Relaxed crystal structures

SnO2 (I-42d), no spin, relaxed in r2SCAN:
{"group": "I-42d", "cell": {"a": 5.785, "c": 8.016}, "sites": [["Sn", "4a", 0, 0, 0], ["O", "8d", 0.1424, 0.25, 0.125]]}
